Relaxed point defects in Cs3Ga3Te2S4 (C2/c)

Each is one defect in a periodic cell, named by the atoms that it adds and removes. Nearby atoms may have rearranged, and its site needn't be the most stable one. Unless it was free, the lattice is the bulk crystal's, which may come from another functional.

One interstitial S atom (Cs18Ga18S25Te12, charge -2), loosely relaxed in r2SCAN:
73
Lattice="0 12.8717 0 11.5546 6.4358 -0.0019 -0.3534 0 -17.1842" pbc="T T T"
Te 8.341 14.385 -16.755
Te 0.702 1.67 -16.725
Te 4.658 8.04 -16.703
Ga 6.46 12.745 -15.758
Cs 6.074 4.387 -15.661
Ga 2.786 6.541 -15.665
Cs 2.306 10.997 -15.714
Ga 10.485 6.582 -15.565
Cs 10.188 11.228 -15.433
S 4.45 13.558 -15.443
S 0.975 7.708 -14.89
S 8.846 7.891 -14.656
S 3.423 5.517 -13.739
S 7.19 11.986 -13.735
S 11.106 18.284 -13.694
Cs 2.116 2.163 -13.13
Ga 1.636 6.675 -12.948
Cs 5.552 8.693 -12.913
Ga 5.529 13.36 -12.869
Ga 9.433 6.69 -12.801
S 5.499 15.548 -12.839
Cs 8.891 15.06 -12.651
S -0.031 5.375 -12.08
S 7.629 5.527 -12.052
S 3.846 11.954 -12.086
S 2.251 7.815 -11.061
S 10.096 7.666 -10.829
S 6.61 13.434 -10.371
Cs 0.875 11.193 -10.347
Cs 4.769 4.595 -10.191
Ga 0.566 6.536 -10.195
Ga 8.25 6.518 -10.105
Cs 8.789 10.94 -10.065
Ga 4.573 12.691 -10.046
Te 6.392 8.051 -9.085
Te 2.731 14.381 -9.064
Te 10.332 14.51 -9.084
Te 1.057 4.92 -8.147
Te 8.659 17.769 -8.048
Te 4.632 11.072 -7.922
Ga 10.782 12.903 -7.075
Cs 6.636 14.432 -7.095
Ga 6.85 6.483 -7.034
Cs 10.553 8.163 -7.014
Ga 2.947 12.809 -6.991
Cs 2.732 8.113 -6.897
S 9.082 11.599 -6.255
S 5.097 5.256 -6.208
S 1.105 11.684 -6.167
S 11.307 14.058 -5.152
S 7.434 7.614 -5.112
S 3.542 13.94 -5.053
Cs 1.855 4.403 -4.301
Ga 5.669 6.384 -4.312
Cs 5.671 10.851 -4.298
Ga 1.752 12.758 -4.268
Ga 9.594 12.761 -4.349
Cs 9.476 17.276 -4.272
S 7.799 13.933 -3.563
S 0.035 1.172 -3.457
S 3.915 7.621 -3.491
S 10.251 11.682 -2.459
S 6.232 5.236 -2.425
S 2.267 11.595 -2.362
Cs 8.607 8.106 -1.697
Ga 4.509 6.49 -1.575
Cs 0.804 8.18 -1.598
Ga 8.415 12.809 -1.628
Cs 4.706 14.425 -1.564
Ga 0.58 12.909 -1.526
Te 6.725 11.094 -0.673
Te 2.695 4.926 -0.538
Te 10.319 17.818 -0.41

One interstitial S atom (Cs18Ga18S25Te12, charge -1, atomic moments summing to 0.6 μB), loosely relaxed in r2SCAN:
73
Lattice="0 12.8717 0 11.5546 6.4358 -0.0019 -0.3534 0 -17.1842" pbc="T T T"
Te 0.74 1.616 -16.712
Te 8.392 14.346 -16.74
Te 4.728 7.925 -16.634
Cs 2.347 10.924 -15.769
Ga 6.568 12.67 -15.834
Ga 2.814 6.429 -15.649
Ga 10.517 6.505 -15.587
Cs 10.255 11.151 -15.462
Cs 6.324 4.466 -15.352
S 4.533 13.582 -15.42
S 1.027 7.637 -14.868
S 8.817 7.76 -14.721
S 7.136 11.862 -13.775
S 3.367 5.329 -13.727
S 11.142 18.25 -13.687
Ga 5.276 13.156 -13.262
Cs 1.796 2.059 -12.915
Ga 1.632 6.579 -12.927
Cs 5.533 8.561 -12.886
Ga 9.421 6.627 -12.828
Cs 9.131 14.879 -12.787
S 5.557 15.211 -12.505
S -0.091 5.352 -12.052
S 7.667 5.407 -12.027
S 3.872 11.868 -12.015
S 2.265 7.733 -11.06
S 10.026 7.716 -10.903
Cs 0.819 11.181 -10.283
Ga 0.544 6.516 -10.173
S 6.503 13.965 -10.201
Cs 4.644 4.68 -10.145
Ga 8.243 6.508 -10.114
Cs 8.536 11.12 -10.101
Ga 4.551 12.907 -10.078
Te 2.587 1.561 -9.112
Te 6.378 8.055 -9.113
Te 10.32 14.536 -9.109
Te 1.034 4.95 -8.098
Te 8.692 4.948 -8.033
Te 4.75 11.243 -8
Ga 10.753 12.954 -7.074
Ga 6.854 6.52 -7.037
Cs 10.55 8.218 -6.993
Ga 2.976 12.887 -7.038
Cs 2.739 8.233 -6.92
Cs 6.579 14.694 -6.836
S 9.019 11.688 -6.274
S 5.08 5.312 -6.222
S 1.189 11.691 -6.205
S 7.428 7.657 -5.121
S 3.53 14.026 -5.093
S 11.286 14.104 -5.15
Cs 5.701 10.892 -4.372
Ga 9.573 12.806 -4.362
Cs 1.866 4.434 -4.329
Ga 5.675 6.415 -4.315
Ga 1.784 12.78 -4.299
Cs 9.515 17.325 -4.267
S 0.043 1.147 -3.467
S 7.807 13.998 -3.522
S 3.951 7.654 -3.446
S 6.251 5.218 -2.46
S 10.211 11.667 -2.495
S 2.339 11.624 -2.401
Cs 8.631 8.086 -1.679
Cs 0.828 8.158 -1.67
Cs 4.752 14.551 -1.676
Ga 4.543 6.458 -1.566
Ga 8.409 12.802 -1.647
Ga 0.621 12.881 -1.549
Te 6.658 11.101 -0.734
Te 2.698 4.899 -0.563
Te 10.382 17.745 -0.44

One interstitial Te atom (Cs18Ga18S24Te13, charge -2), loosely relaxed in r2SCAN:
73
Lattice="0 12.8717 0 11.5546 6.4358 -0.0019 -0.3534 0 -17.1842" pbc="T T T"
Te 0.653 1.675 -16.785
Te 4.59 8.109 -16.699
Te 8.083 14.431 -16.732
Cs 2.072 10.84 -15.891
Ga 6.392 12.565 -15.799
Ga 2.749 6.551 -15.671
Ga 10.472 6.572 -15.596
Cs 10.169 11.255 -15.56
Cs 6.524 4.935 -15.494
S 4.318 13.147 -15.32
S 0.88 7.657 -14.908
S 8.839 7.865 -14.663
S 3.385 5.528 -13.758
S 7.189 11.777 -13.831
S 11.105 18.265 -13.739
Cs 1.875 1.984 -13.069
Ga 1.609 6.682 -12.959
Ga 5.41 13.059 -13.015
Cs 5.546 8.723 -12.87
Ga 9.452 6.663 -12.802
Te 5.492 15.573 -12.767
Cs 9.066 14.763 -12.673
S -0.037 5.382 -12.046
S 7.68 5.499 -12.01
S 3.782 11.74 -12.016
S 2.216 7.858 -11.082
S 10.181 7.612 -10.84
S 6.77 12.999 -10.459
Cs 4.487 4.985 -10.161
Ga 0.576 6.559 -10.176
Cs 0.869 11.231 -10.206
Ga 8.3 6.519 -10.088
Ga 4.677 12.53 -10.07
Cs 9.039 10.789 -9.854
Te 6.49 8.122 -9.075
Te 2.969 14.405 -9.123
Te 10.383 14.534 -9.012
Te 1.101 4.942 -8.112
Te 8.688 4.94 -8.003
Te 4.648 11.055 -7.854
Cs 6.683 14.446 -7.289
Ga 6.869 6.539 -7.019
Cs 10.597 8.178 -6.967
Ga 2.998 12.87 -7.015
Ga 10.833 12.917 -7.012
Cs 2.718 8.181 -6.833
S 5.102 5.332 -6.201
S 9.151 11.596 -6.193
S 1.105 11.764 -6.247
S 7.439 7.686 -5.106
S 3.535 13.998 -5.054
S 11.346 14.077 -5.094
Cs 1.898 4.407 -4.306
Ga 5.669 6.465 -4.305
Cs 5.676 10.957 -4.335
Ga 1.74 12.8 -4.326
Ga 9.609 12.805 -4.307
Cs 9.433 17.278 -4.267
S 7.802 13.997 -3.596
S 0 1.19 -3.512
S 3.916 7.694 -3.477
S 6.233 5.308 -2.421
S 2.221 11.609 -2.427
S 10.242 11.771 -2.383
Cs 8.626 8.159 -1.743
Ga 4.498 6.542 -1.572
Cs 0.773 8.198 -1.63
Ga 0.539 12.917 -1.593
Ga 8.353 12.88 -1.642
Cs 4.695 14.507 -1.407
Te 6.666 11.098 -0.802
Te 2.678 4.967 -0.558
Te 10.286 17.814 -0.459

One interstitial Te atom (Cs18Ga18S24Te13, charge -1, atomic moments summing to 0.6 μB), loosely relaxed in r2SCAN:
73
Lattice="0 12.8717 0 11.5546 6.4358 -0.0019 -0.3534 0 -17.1842" pbc="T T T"
Te 0.694 1.629 -16.729
Te 4.652 7.983 -16.654
Te 8.18 14.403 -16.737
Cs 2.148 10.823 -15.853
Ga 6.46 12.592 -15.854
Ga 2.78 6.426 -15.68
Ga 10.496 6.518 -15.582
Cs 10.177 11.174 -15.563
Cs 6.543 4.819 -15.416
S 4.362 13.321 -15.4
S 0.945 7.569 -14.896
S 8.818 7.782 -14.686
S 3.382 5.343 -13.771
S 7.107 11.742 -13.839
S 11.127 18.239 -13.698
Ga 5.212 12.956 -13.275
Ga 1.628 6.547 -12.96
Cs 1.704 2.017 -12.922
Cs 5.518 8.544 -12.871
Cs 9.325 14.765 -12.868
Ga 9.444 6.635 -12.799
Te 5.595 15.36 -12.52
S -0.057 5.299 -12.055
S 7.689 5.444 -11.99
S 3.868 11.729 -11.93
S 2.237 7.753 -11.113
S 10.116 7.689 -10.88
Ga 0.555 6.509 -10.19
Cs 0.828 11.218 -10.209
S 6.662 13.728 -10.209
Ga 8.296 6.528 -10.088
Ga 4.654 12.806 -10.051
Cs 4.492 4.969 -10.017
Cs 8.709 11.025 -10.034
Te 6.467 8.113 -9.086
Te 2.762 14.447 -9.099
Te 10.366 14.534 -9.098
Te 1.052 4.952 -8.102
Te 8.727 4.964 -8.011
Te 4.759 11.197 -7.938
Ga 10.779 12.953 -7.057
Ga 6.894 6.547 -7.021
Cs 10.602 8.223 -6.987
Ga 3.012 12.887 -7.015
Cs 2.71 8.247 -6.873
Cs 6.577 14.694 -6.891
S 5.107 5.348 -6.223
S 1.177 11.722 -6.231
S 9.075 11.661 -6.235
S 7.455 7.682 -5.104
S 3.539 14.02 -5.055
S 11.297 14.115 -5.138
Cs 1.885 4.425 -4.35
Cs 5.716 10.93 -4.366
Ga 5.684 6.458 -4.312
Ga 1.771 12.786 -4.31
Ga 9.583 12.824 -4.339
Cs 9.485 17.313 -4.262
S 7.792 14.013 -3.555
S 0.027 1.161 -3.487
S 3.941 7.684 -3.465
S 6.245 5.265 -2.448
S 2.29 11.617 -2.409
S 10.214 11.738 -2.433
Cs 8.642 8.117 -1.713
Cs 0.793 8.177 -1.687
Ga 8.358 12.845 -1.655
Ga 4.519 6.493 -1.58
Ga 0.586 12.896 -1.57
Cs 4.734 14.559 -1.602
Te 6.642 11.085 -0.79
Te 2.675 4.916 -0.599
Te 10.333 17.773 -0.448

One interstitial Cs atom (Cs19Ga18S24Te12, charge +1), loosely relaxed in r2SCAN:
73
Lattice="0 12.8717 0 11.5546 6.4358 -0.0019 -0.3534 0 -17.1842" pbc="T T T"
Te 0.904 1.543 -16.674
Te 4.579 8.115 -16.726
Te 8.231 14.397 -16.478
Cs 6.718 5.092 -16.143
Ga 2.788 6.503 -15.699
Cs 10.342 11.163 -15.681
Ga 10.612 6.459 -15.621
Cs 2.399 10.955 -15.552
Ga 6.563 12.523 -15.646
S 1.002 7.66 -14.839
S 8.908 7.722 -14.765
S 4.681 13.401 -14.695
S 7.231 11.171 -13.919
S 3.347 5.374 -13.776
S 11.158 18.188 -13.69
Cs 1.313 2.062 -12.866
Ga 1.609 6.574 -12.916
Ga 9.433 6.569 -12.864
Cs 5.532 8.192 -12.901
Ga 5.519 12.251 -12.885
Cs 9.715 14.933 -12.941
Cs 5.499 15.997 -12.858
S -0.108 5.307 -12.096
S 7.702 5.354 -12.014
S 3.815 11.15 -11.862
S 6.356 13.384 -11.063
S 2.125 7.721 -11.009
S 10.032 7.651 -10.937
Ga 0.415 6.459 -10.164
Cs 8.639 10.944 -10.236
Ga 8.243 6.49 -10.088
Cs 0.685 11.155 -10.111
Ga 4.466 12.505 -10.131
Cs 4.286 5.095 -9.628
Te 2.788 14.38 -9.315
Te 6.441 8.101 -9.079
Te 10.109 14.42 -9.135
Te 0.894 4.916 -8.067
Te 8.707 4.946 -8.021
Te 4.896 11.275 -7.875
Ga 3.053 12.961 -7.08
Ga 6.905 6.553 -7
Ga 10.632 12.946 -7.013
Cs 10.494 8.268 -6.894
Cs 2.616 8.369 -6.856
Cs 6.664 14.635 -6.925
S 1.211 11.834 -6.303
S 5.133 5.329 -6.202
S 8.955 11.702 -6.094
S 3.544 14.176 -5.193
S 7.453 7.7 -5.091
S 11.238 14.143 -5.146
Ga 1.827 12.899 -4.373
Cs 1.82 4.526 -4.317
Ga 5.684 6.481 -4.306
Cs 5.674 10.908 -4.29
Cs 9.523 17.399 -4.271
Ga 9.53 12.909 -4.241
S 0.111 1.25 -3.463
S 3.907 7.688 -3.517
S 7.808 14.175 -3.414
S 2.408 11.691 -2.522
S 6.243 5.337 -2.409
S 10.151 11.843 -2.313
Cs 0.877 8.262 -1.708
Cs 8.745 8.371 -1.746
Cs 4.695 14.634 -1.693
Ga 4.468 6.551 -1.606
Ga 0.729 12.93 -1.597
Ga 8.315 12.974 -1.524
Te 6.481 11.291 -0.718
Te 2.674 4.947 -0.569
Te 10.476 17.782 -0.522

One interstitial Ga atom (Cs18Ga19S24Te12, charge +3), loosely relaxed in r2SCAN:
73
Lattice="0 12.8717 0 11.5546 6.4358 -0.0019 -0.3534 0 -17.1842" pbc="T T T"
Te 0.824 1.639 -16.829
Te 4.807 8.019 -16.354
Te 8.555 14.309 -16.388
Ga 10.42 6.635 -15.932
Ga 6.634 12.734 -15.713
Ga 6.891 9.435 -15.601
Cs 2.213 11.052 -15.611
Cs 10.727 11.304 -15.55
Cs 6.132 4.34 -15.452
Ga 2.847 6.418 -15.326
S 4.697 13.698 -15.121
S 8.768 8.204 -15.006
S 1.179 7.756 -14.606
S 6.903 11.128 -13.979
S 10.709 18.486 -13.936
S 3.233 5.2 -13.475
Ga 5.091 12.647 -13.157
Ga 9.058 6.855 -13.013
Cs 1.292 2.019 -12.777
Ga 1.506 6.533 -12.689
Cs 9.348 15.215 -12.591
Cs 4.858 8.43 -12.439
S 7.271 5.679 -12.301
S 3.358 11.664 -12.149
S 11.25 11.791 -12.004
S 6.062 13.761 -11.474
S 9.707 7.864 -11.103
S 2.009 7.666 -10.783
Ga 7.98 6.592 -10.276
Ga 4.293 12.813 -10.323
Cs 8.299 11.08 -10.232
Cs 4.51 4.735 -10.051
Ga 0.292 6.36 -10.01
Cs 0.715 11.015 -9.811
Te 2.582 1.576 -9.213
Te 6.226 8.034 -9.011
Te 10.011 14.274 -8.913
Te 8.562 4.893 -8.364
Te 4.936 11.392 -8.215
Te 1.016 4.849 -8.008
Ga 6.863 6.409 -7.06
Cs 10.521 8.16 -7.111
Ga 3.14 12.935 -7.129
Cs 2.848 8.173 -6.896
Ga 10.736 12.776 -6.889
Cs 6.771 14.637 -6.754
S 1.424 11.646 -6.292
S 5.175 5.217 -6.066
S 9.126 11.474 -5.91
S 7.626 7.519 -5.205
S 3.753 13.996 -5.185
S 11.359 14.017 -5.051
Cs 9.798 17.35 -4.574
Cs 5.869 10.836 -4.519
Ga 2.006 12.76 -4.389
Cs 1.999 4.366 -4.316
Ga 5.892 6.38 -4.243
Ga 9.739 12.71 -4.112
S 0.271 1.166 -3.633
S 4.285 7.771 -3.316
S 7.954 13.857 -3.195
S 2.504 11.652 -2.442
S 6.488 5.27 -2.317
S 10.548 11.72 -2.182
Cs 8.918 8.282 -2.123
Cs 1.088 8.324 -1.825
Ga 0.74 12.899 -1.698
Cs 4.761 14.553 -1.734
Ga 4.823 6.533 -1.51
Ga 8.766 12.818 -1.364
Te 10.331 17.855 -0.682
Te 6.853 11.022 -0.574
Te 2.967 5.103 -0.375

One interstitial Ga atom (Cs18Ga19S24Te12, charge +1), relaxed in r2SCAN:
73
Lattice="0 12.8717 0 11.5546 6.4358 -0.0019 -0.3534 0 -17.1842" pbc="T T T"
Te 0.906 1.565 -16.671
Te 4.617 7.948 -16.706
Te 8.601 14.557 -16.699
Ga 10.574 6.484 -15.716
Cs 10.505 11.26 -15.659
Cs 6.431 4.704 -15.555
Ga 2.797 6.392 -15.602
Ga 6.804 13.076 -15.593
Cs 2.58 11.107 -15.512
Ga 6.773 9.626 -15.1
S 8.853 7.831 -14.889
S 4.972 14.146 -14.799
S 1.111 7.68 -14.738
S 10.996 18.22 -13.773
S 3.31 5.203 -13.704
S 7.481 11.981 -13.684
Cs 1.548 1.995 -12.872
Ga 1.571 6.452 -12.861
Ga 9.295 6.635 -12.941
Ga 5.542 13.02 -12.895
Cs 9.421 14.988 -12.833
Cs 4.987 8.186 -12.499
S 7.52 5.422 -12.166
S -0.181 5.215 -12.084
S 3.851 11.688 -12.131
S 9.893 7.702 -11.024
S 6.077 14.106 -10.976
S 2.079 7.586 -10.935
Cs 8.338 11.058 -10.27
Ga 8.15 6.463 -10.202
Cs 0.68 11.046 -10.213
Ga 4.337 12.839 -10.183
Cs 4.617 4.563 -10.11
Ga 0.363 6.306 -10.132
Te 2.443 1.474 -9.181
Te 6.343 7.974 -9.058
Te 10.094 14.303 -9.098
Te 8.679 17.727 -8.184
Te 0.974 4.83 -8.054
Te 4.842 11.322 -8.098
Ga 6.873 6.378 -7.051
Ga 3.011 12.882 -7.068
Cs 2.761 8.166 -6.979
Cs 10.472 8.159 -6.986
Ga 10.682 12.813 -7.01
Cs 6.696 14.57 -6.907
S 5.138 5.141 -6.221
S 1.286 11.648 -6.198
S 8.982 11.561 -6.117
S 3.625 14.041 -5.178
S 7.47 7.507 -5.141
S 11.256 14.02 -5.133
Cs 9.589 17.292 -4.384
Cs 1.887 4.427 -4.331
Ga 5.707 6.288 -4.329
Cs 5.687 10.845 -4.305
Ga 9.566 12.744 -4.264
Ga 1.892 12.813 -4.329
S 0.171 1.216 -3.509
S 3.978 7.572 -3.528
S 7.795 13.945 -3.413
S 6.245 5.162 -2.415
S 2.478 11.703 -2.413
S 10.222 11.675 -2.34
Cs 8.651 8.211 -1.86
Cs 0.979 8.294 -1.745
Cs 4.768 14.629 -1.662
Ga 4.511 6.415 -1.62
Ga 0.735 12.948 -1.599
Ga 8.506 12.906 -1.51
Te 10.4 17.859 -0.612
Te 2.667 4.913 -0.543
Te 6.707 11.293 -0.355

One interstitial Ga atom (Cs18Ga19S24Te12, charge +2, atomic moments summing to 0.7 μB), relaxed in r2SCAN:
73
Lattice="0 12.8717 0 11.5546 6.4358 -0.0019 -0.3534 0 -17.1842" pbc="T T T"
Te 0.862 1.618 -16.739
Te 4.726 8.045 -16.451
Te 8.482 14.37 -16.471
Ga 10.505 6.598 -15.728
Ga 7.038 9.467 -15.74
Ga 6.563 12.79 -15.745
Cs 2.363 11.078 -15.562
Cs 10.587 11.265 -15.644
Cs 6.25 4.504 -15.507
Ga 2.82 6.417 -15.463
S 4.738 13.853 -14.964
S 1.095 7.698 -14.739
S 8.888 8.023 -14.748
S 6.917 11.212 -14.028
S 10.956 18.349 -13.782
S 3.272 5.243 -13.574
Ga 5.215 12.699 -13.073
Ga 9.271 6.689 -12.856
Cs 1.393 2.041 -12.797
Ga 1.513 6.532 -12.806
Cs 9.443 15.12 -12.735
Cs 4.994 8.342 -12.527
S 7.472 5.485 -12.171
S 3.499 11.615 -12.097
S 11.29 11.75 -12.078
S 6.1 13.802 -11.32
S 1.995 7.707 -10.92
S 9.869 7.705 -10.92
Cs 8.32 11.014 -10.319
Ga 4.328 12.779 -10.257
Ga 8.086 6.474 -10.166
Cs 4.61 4.603 -10.147
Ga 0.313 6.377 -10.109
Cs 0.642 11.086 -9.936
Te 2.585 14.404 -9.177
Te 6.263 7.956 -9.036
Te 10.001 14.273 -9.025
Te 8.615 17.724 -8.174
Te 1.02 4.87 -8.09
Te 4.924 11.346 -8.14
Ga 3.098 12.894 -7.081
Ga 6.856 6.397 -7.012
Cs 10.516 8.178 -7.043
Ga 10.741 12.811 -6.973
Cs 2.849 8.165 -6.94
Cs 6.735 14.595 -6.783
S 1.357 11.649 -6.252
S 5.152 5.197 -6.066
S 9.1 11.551 -5.987
S 7.556 7.555 -5.161
S 3.673 14.007 -5.155
S 11.397 14.031 -5.128
Cs 5.825 10.831 -4.489
Cs 9.734 17.333 -4.42
Cs 1.889 4.417 -4.332
Ga 1.924 12.773 -4.342
Ga 5.824 6.375 -4.237
Ga 9.71 12.807 -4.193
S 0.194 1.178 -3.547
S 4.166 7.723 -3.364
S 7.989 14.093 -3.357
S 2.44 11.655 -2.413
S 6.435 5.289 -2.309
S 10.36 11.772 -2.242
Cs 8.779 8.288 -1.98
Cs 1.016 8.315 -1.755
Cs 4.766 14.64 -1.788
Ga 0.708 12.916 -1.612
Ga 4.722 6.528 -1.517
Ga 8.574 12.946 -1.486
Te 6.59 11.304 -0.735
Te 2.883 5.015 -0.458
Te 10.337 17.876 -0.543

S in place of one Cs atom (Cs17Ga18S25Te12, charge +1), loosely relaxed in r2SCAN:
72
Lattice="0 12.8717 0 11.5546 6.4358 -0.0019 -0.3534 0 -17.1842" pbc="T T T"
Te 0.656 1.547 -16.69
Te 4.35 7.95 -16.533
Te 9.126 13.99 -16.501
Ga 2.675 6.109 -15.784
Ga 10.486 6.289 -15.654
Cs 6.482 4.715 -15.634
Cs 2.752 11.417 -15.57
Ga 6.862 12.706 -15.517
S 10.637 12.523 -15.296
S 0.735 7.308 -14.952
S 8.68 7.434 -14.839
S 5.32 14.221 -14.848
S 3.146 5.014 -13.851
S 11.042 18.004 -13.743
S 7.322 11.697 -13.565
Cs 1.11 2.055 -12.901
Ga 1.534 6.257 -12.865
Ga 9.265 6.346 -12.923
Cs 5.756 8.501 -12.902
Ga 5.587 13.053 -12.872
Cs 9.163 14.819 -12.71
S 3.735 11.904 -12.192
S 7.522 5.138 -12.052
S 11.301 11.685 -11.975
S 2.21 7.584 -11.183
S 9.779 7.582 -11.064
S 6.077 14.157 -10.937
Cs 4.463 4.622 -10.339
Cs 0.736 11.136 -10.333
Ga 8.093 6.33 -10.162
Ga 0.45 6.481 -10.157
Ga 4.281 12.932 -10.204
Cs 8.391 11.101 -10
Te 2.422 1.56 -9.133
Te 6.237 7.872 -9.126
Te 10.261 14.556 -9.126
Te 4.795 11.324 -8.181
Te 0.924 4.961 -8.065
Te 8.729 17.785 -8.043
Ga 2.987 12.862 -7.074
Cs 6.542 14.713 -7.111
Ga 6.872 6.442 -7.005
Ga 10.689 13.025 -7.041
Cs 2.822 8.214 -6.905
Cs 10.551 8.152 -6.902
S 1.3 11.598 -6.19
S 8.849 11.919 -6.233
S 5.195 5.19 -6.07
S 3.62 13.983 -5.162
S 7.497 7.629 -5.131
S 11.317 14.119 -5.124
Cs 1.957 4.409 -4.463
Cs 5.819 10.842 -4.381
Ga 1.889 12.739 -4.301
Ga 9.586 12.879 -4.3
Cs 9.528 17.395 -4.304
Ga 5.789 6.409 -4.229
S 0.139 1.09 -3.472
S 4.035 7.677 -3.463
S 8.015 14.123 -3.152
S 10.202 11.46 -2.607
S 2.49 11.645 -2.378
S 6.338 5.353 -2.267
Cs 1.023 8.28 -1.867
Cs 4.717 14.599 -1.782
Ga 4.481 6.473 -1.564
Ga 8.6 12.614 -1.56
Ga 0.691 12.809 -1.56
Cs 8.859 8.287 -1.365
Te 2.574 4.831 -0.756
Te 10.408 17.605 -0.554
Te 6.628 11.329 -0.455

S in place of one Cs atom (Cs17Ga18S25Te12, charge -1), loosely relaxed in r2SCAN:
72
Lattice="0 12.8717 0 11.5546 6.4358 -0.0019 -0.3534 0 -17.1842" pbc="T T T"
Te 8.174 14.421 -16.756
Te 0.85 1.635 -16.667
Te 4.902 7.89 -16.586
S 10.329 14.353 -15.799
Ga 10.535 6.602 -15.572
Cs 2.429 10.984 -15.567
Ga 6.506 12.645 -15.637
Ga 3.059 6.373 -15.483
Cs 6.783 4.694 -15.197
Cs 10.423 11.118 -15.166
S 4.81 13.907 -14.794
S 8.829 7.854 -14.704
S 1.521 7.693 -14.461
S 7.056 11.434 -13.805
S 11.144 18.374 -13.669
S 3.638 5.102 -13.645
Cs 1.873 1.925 -12.923
Ga 5.417 12.777 -12.898
Ga 9.415 6.723 -12.803
Cs 5.315 8.384 -12.777
Ga 1.941 6.343 -12.692
S 7.631 5.532 -11.988
S 3.654 11.58 -12.024
S 0.255 5.013 -11.902
S 6.001 13.935 -11.023
S 10.014 7.793 -10.865
S 2.472 7.433 -10.745
Cs 8.486 11.219 -10.53
Cs 0.517 11.058 -10.383
Ga 4.236 12.781 -10.154
Cs 4.743 4.614 -10.1
Ga 8.221 6.612 -10.078
Ga 0.64 6.269 -10.029
Te 2.426 1.538 -9.17
Te 10.297 14.311 -9.18
Te 6.426 8.182 -9.022
Te 8.595 4.928 -8.059
Te 4.726 11.348 -7.995
Te 1.032 4.832 -7.863
Ga 6.81 6.549 -7.003
Cs 2.646 8.254 -6.99
Cs 10.37 8.271 -6.996
Ga 2.884 12.944 -7.037
Ga 10.687 12.871 -7.03
Cs 6.608 14.592 -7.011
S 5.011 5.371 -6.224
S 8.885 11.68 -6.249
S 1.114 11.759 -6.188
S 7.406 7.632 -5.061
S 3.478 14.106 -5.135
S 11.172 14.074 -5.115
Cs 5.608 10.875 -4.367
Ga 5.612 6.423 -4.284
Ga 9.431 12.809 -4.348
Ga 1.721 12.886 -4.3
Cs 9.469 17.413 -4.258
Cs 1.81 4.524 -4.172
S 7.655 14.034 -3.551
S 0.018 1.291 -3.442
S 3.934 7.702 -3.391
S 6.153 5.185 -2.454
S 9.974 11.646 -2.451
S 2.274 11.716 -2.419
Cs 0.769 8.264 -1.705
Ga 8.197 12.822 -1.675
Cs 4.568 14.715 -1.698
Cs 8.527 8.296 -1.626
Ga 4.525 6.501 -1.506
Ga 0.589 12.996 -1.539
Te 6.28 11.358 -0.66
Te 10.292 17.931 -0.459
Te 2.633 5.049 -0.439

S in place of one Cs atom (Cs17Ga18S25Te12, charge -3), loosely relaxed in r2SCAN:
72
Lattice="0 12.8717 0 11.5546 6.4358 -0.0019 -0.3534 0 -17.1842" pbc="T T T"
Te 0.648 1.836 -16.813
Te 4.887 7.989 -16.568
Te 8.336 14.369 -16.634
Ga 6.438 12.784 -15.769
Ga 10.4 6.743 -15.724
Cs 2.506 11.139 -15.707
Ga 3.06 6.427 -15.486
Cs 6.724 4.555 -15.211
S 4.74 14.014 -14.853
Cs 10.292 11.687 -14.79
S 8.733 7.951 -14.733
S 1.404 7.629 -14.506
S 6.802 11.358 -14.032
S 11.044 18.385 -13.941
S 3.67 5.163 -13.679
Cs 1.8 1.808 -13
Ga 5.327 12.77 -13.005
Ga 9.365 6.696 -12.915
Cs 5.307 8.331 -12.751
Ga 1.895 6.308 -12.69
S 9.795 14.158 -12.268
S 3.568 11.529 -12.156
S 7.62 5.495 -12.046
S 0.512 4.728 -11.824
Cs 0.307 10.366 -11.098
S 5.891 13.865 -11.097
S 10.083 7.672 -10.981
Cs 8.497 11.097 -11.021
S 2.439 7.41 -10.772
Ga 4.128 12.696 -10.248
Ga 8.296 6.524 -10.135
Cs 4.633 4.546 -10.042
Ga 0.624 6.139 -9.998
Te 10.033 14.07 -9.76
Te 2.322 1.408 -9.211
Te 6.542 8.115 -9.039
Te 4.766 11.297 -8.094
Te 8.705 17.74 -8.105
Te 1.185 4.913 -7.785
Cs 6.973 14.342 -7.226
Cs 10.483 8.318 -7.129
Ga 2.931 12.879 -7.088
Ga 10.682 13.16 -7.05
Ga 6.94 6.489 -7.01
Cs 2.626 8.287 -6.873
S 5.15 5.344 -6.177
S 1.202 11.682 -6.163
S 9.104 11.584 -5.996
S 3.557 14.05 -5.19
S 7.554 7.61 -5.093
S 11.398 14.101 -4.781
Cs 5.893 10.932 -4.506
Ga 5.736 6.462 -4.278
Ga 1.8 12.863 -4.323
Cs 9.579 17.301 -4.349
Cs 1.626 4.534 -4.152
Ga 9.626 12.831 -4.212
S 0.031 1.257 -3.559
S 7.79 14.111 -3.544
S 4.067 7.782 -3.406
S 6.27 5.29 -2.398
S 2.305 11.776 -2.367
S 10.023 11.716 -2.23
Cs 4.721 14.852 -1.808
Cs 8.571 8.436 -1.609
Ga 0.561 13.04 -1.613
Ga 8.23 12.966 -1.605
Ga 4.599 6.586 -1.509
Cs 0.796 8.288 -1.499
Te 6.215 11.477 -0.791
Te 10.248 17.966 -0.562
Te 2.707 5.094 -0.485
